Relaxed surfaces of Ta26C27 (Fm-3m)

Miller indices refer to the conventional cell with roughly a = 13.4 Å. A slab's termination, or an adsorbate's site, needn't be the most stable one. Unless it was free, the lattice is the bulk crystal's, which may come from another functional.

A (100) slab with F added as an adsorbate (C54FTa52), relaxed in r2SCAN with the first 53 atoms held:
107
Lattice="9.4539 0 0 0 9.4539 0 0 0 26.1166" pbc="T T F"
C 0 0 6.069
C 3.152 0 6.211
C 6.302 0 6.211
C 3.139 3.139 6.167
C 6.315 3.139 6.167
C 0 3.152 6.211
C 0 6.302 6.211
C 3.139 6.315 6.167
C 6.315 6.315 6.167
Ta 4.727 4.727 6.336
Ta 1.545 1.545 6.397
Ta 7.909 1.545 6.397
Ta 4.727 1.561 6.377
Ta 1.561 4.727 6.377
Ta 7.893 4.727 6.377
Ta 1.545 7.909 6.397
Ta 4.727 7.893 6.377
Ta 7.909 7.909 6.397
C 4.727 1.556 8.441
C 1.556 4.727 8.441
C 4.727 4.727 8.412
C 7.898 4.727 8.441
C 4.727 7.898 8.441
Ta 3.08 0 8.502
Ta 6.374 0 8.502
C 1.588 1.588 8.454
C 7.865 1.588 8.454
Ta 0 3.08 8.502
Ta 3.205 3.205 8.482
Ta 6.249 3.205 8.482
Ta 3.205 6.249 8.482
Ta 6.249 6.249 8.482
Ta 0 6.374 8.502
C 1.588 7.865 8.454
C 7.865 7.865 8.454
Ta 1.538 1.538 10.631
Ta 7.916 1.538 10.631
Ta 4.727 4.727 10.603
Ta 1.538 7.916 10.631
Ta 7.916 7.916 10.631
C 3.156 0 10.72
C 6.298 0 10.72
Ta 4.727 1.592 10.652
C 3.142 3.142 10.702
C 6.312 3.142 10.702
C 0 3.156 10.72
Ta 1.592 4.727 10.652
Ta 7.862 4.727 10.652
C 0 6.298 10.72
C 3.142 6.312 10.702
C 6.312 6.312 10.702
Ta 4.727 7.862 10.652
C 0 0 10.759
C 1.587 1.587 12.914
C 4.727 1.567 12.894
C 7.867 1.587 12.914
C 1.567 4.727 12.894
C 4.727 4.727 12.854
C 7.887 4.727 12.894
C 1.587 7.867 12.914
C 4.727 7.887 12.894
C 7.867 7.867 12.914
Ta 0 0 12.997
Ta 3.127 0 12.969
Ta 6.327 0 12.969
Ta 0 3.127 12.969
Ta 3.189 3.19 12.987
Ta 6.264 3.189 12.986
Ta 0 6.326 12.969
Ta 3.19 6.264 12.987
Ta 6.264 6.265 12.987
Ta 1.502 1.502 15.14
Ta 7.952 1.502 15.14
Ta 4.727 1.652 15.114
Ta 1.652 4.727 15.114
Ta 7.802 4.727 15.114
Ta 4.727 7.802 15.114
Ta 1.502 7.952 15.139
Ta 7.952 7.952 15.14
C 3.17 0 15.178
C 6.284 0 15.178
C 3.137 3.137 15.16
C 6.317 3.137 15.16
C 0 3.17 15.178
C 0 6.284 15.177
C 3.137 6.317 15.159
C 6.317 6.317 15.159
C 0 0 15.255
Ta 3.169 0 17.243
Ta 6.284 0 17.243
Ta 0 3.17 17.243
Ta 3.183 3.183 17.214
Ta 6.271 3.183 17.214
Ta 0 6.285 17.243
Ta 3.183 6.271 17.214
Ta 6.271 6.271 17.214
C 1.598 1.598 17.434
C 4.727 1.575 17.399
C 7.856 1.598 17.434
C 1.575 4.727 17.399
C 7.879 4.727 17.399
C 1.598 7.856 17.434
C 4.727 7.879 17.399
C 7.856 7.856 17.434
Ta 0 0 17.543
C 4.727 4.727 17.545
F 0 0 19.45
